Relaxed surfaces of Hf2SiOs3 (P63/mmc)

Miller indices refer to the conventional cell with roughly a = 5.2 Å, c = 8.2 Å. A slab's termination, or an adsorbate's site, needn't be the most stable one. Unless it was free, the lattice is the bulk crystal's, which may come from another functional.

A (0001) slab with Si beyond the crystal's formula (6 Hf, 9 Os and 4 Si atoms), relaxed in r2SCAN:
19
Lattice="5.3328 0 0 -2.6664 4.6183 0 0 0 26.6834" pbc="T T F"
Si 0 0 7.579
Hf 0 3.079 8.092
Os 1.405 0.811 9.39
Os 3.928 0.811 9.39
Os 2.666 2.996 9.39
Hf 0 3.079 10.968
Si 0 0 11.278
Hf 2.666 1.539 11.871
Os 0 1.532 13.342
Os -1.34 3.852 13.342
Os 1.34 3.852 13.342
Hf 2.666 1.539 14.812
Si 0 0 15.405
Hf 0 3.079 15.715
Os 1.405 0.811 17.294
Os 3.928 0.811 17.294
Os 2.666 2.996 17.294
Hf 0 3.079 18.591
Si 0 0 19.105

A (0001) slab (12 Hf, 18 Os and 6 Si atoms), relaxed in r2SCAN:
36
Lattice="5.3328 0 0 0 9.2366 0 0 0 26.6834" pbc="T T F"
Si 0 0.037 7.568
Hf 2.666 1.356 8.114
Hf 0 6.074 8.182
Os 0 1.712 9.336
Os 1.371 3.83 9.354
Os 3.962 3.83 9.354
Os 2.666 6.156 9.374
Os 1.4 8.394 9.381
Os 3.933 8.394 9.381
Hf 2.666 1.517 11.028
Hf 0 6.255 11.026
Si 0 0.067 11.241
Si 2.666 4.643 11.384
Hf 0 3.12 11.847
Hf 2.666 7.698 11.888
Os 1.292 0.78 13.342
Os 4.041 0.78 13.342
Os 2.666 3.097 13.342
Os 1.319 5.392 13.342
Os 4.014 5.392 13.342
Os 0 7.747 13.342
Hf 0 3.12 14.836
Hf 2.666 7.698 14.796
Si 2.666 4.643 15.3
Si 0 0.067 15.442
Hf 2.666 1.517 15.656
Hf 0 6.255 15.657
Os 0 1.712 17.347
Os 1.371 3.83 17.329
Os 3.962 3.83 17.329
Os 2.666 6.156 17.31
Os 1.4 8.394 17.302
Os 3.933 8.394 17.302
Hf 0 6.074 18.501
Hf 2.666 1.356 18.569
Si 0 0.037 19.115

A (0001) slab with Hf2Si2 beyond the crystal's formula (14 Hf, 18 Os and 8 Si atoms), relaxed in r2SCAN:
40
Lattice="5.3328 0 0 0 9.2366 0 0 0 27.6159" pbc="T T F"
Hf 2.666 7.69 7.77
Si 0 9.115 7.916
Si 2.666 4.808 7.957
Hf 2.666 1.647 8.534
Hf 0 6.038 8.507
Os 0 1.61 9.812
Os 1.243 3.834 9.792
Os 4.09 3.834 9.792
Os 1.336 8.439 9.906
Os 3.997 8.439 9.906
Os 2.666 6.198 9.976
Hf 2.666 1.512 11.412
Hf 0 6.163 11.445
Si 0 0.1 11.812
Si 2.666 4.484 11.75
Hf 0 3.075 12.336
Hf 2.666 7.71 12.359
Os 1.355 0.749 13.808
Os 3.977 0.749 13.808
Os 2.666 3.067 13.808
Os 1.367 5.399 13.808
Os 3.966 5.399 13.808
Os 0 7.688 13.808
Hf 0 3.075 15.28
Hf 2.666 7.71 15.257
Si 0 0.1 15.804
Si 2.666 4.484 15.866
Hf 2.666 1.512 16.204
Hf 0 6.163 16.171
Os 2.666 6.198 17.64
Os 1.336 8.439 17.71
Os 3.997 8.439 17.71
Os 0 1.61 17.804
Os 1.243 3.834 17.824
Os 4.09 3.834 17.824
Hf 2.666 1.647 19.082
Hf 0 6.038 19.109
Si 2.666 4.808 19.659
Si 0 9.115 19.7
Hf 2.666 7.69 19.846

A (0001) slab with Si3 beyond the crystal's formula (6 Hf, 9 Os and 6 Si atoms), relaxed in r2SCAN:
21
Lattice="5.3328 0 0 -2.6664 4.6183 0 0 0 27.6159" pbc="T T F"
Si 0.268 3.285 8.011
Si 2.456 4.373 8.038
Hf 2.746 1.487 8.402
Os 0.296 1.515 9.649
Os -1.433 3.587 9.845
Os 1.2 4.057 10.176
Hf 2.553 1.6 11.312
Si 0.151 0.104 11.817
Hf -0.185 3.045 12.317
Os 3.961 0.685 13.767
Os 1.419 0.819 13.808
Os 2.573 3.088 13.849
Hf -0.122 2.935 15.299
Si 0.166 0.078 15.799
Hf 2.661 1.411 16.303
Os 1.448 3.629 17.441
Os -0.276 1.583 17.77
Os -1.206 4.118 17.967
Hf 2.661 1.635 19.214
Si 0.312 3.207 19.605
Si 2.348 4.559 19.578
